Relaxed crystal structures

GdBO3 (Pnma), relaxed in r2SCAN:
{"group": "Pnma", "cell": {"a": 5.615, "b": 4.999, "c": 7.899}, "sites": [["Gd", "4c", 0.7597, 0.25, 0.4144], ["B", "4c", 0.9199, 0.25, 0.7646], ["O", "4c", 0.9044, 0.25, 0.9364], ["O", "8d", 0.9144, 0.486, 0.6764]]}

Gd2Be2O5 (C2/c), relaxed in r2SCAN:
{"group": "C2/c", "cell": {"a": 7.475, "b": 7.099, "c": 7.117, "beta": 90.94}, "sites": [["Gd", "8f", 0.2619, 0.9567, 0.1876], ["Be", "8f", 0.0296, 0.2227, 0.028], ["O", "4a", 0, 0, 0], ["O", "4c", 0.25, 0.25, 0], ["O", "4e", 0, 0.2653, 0.25], ["O", "8f", 0.8882, 0.3457, 0.9086]]}
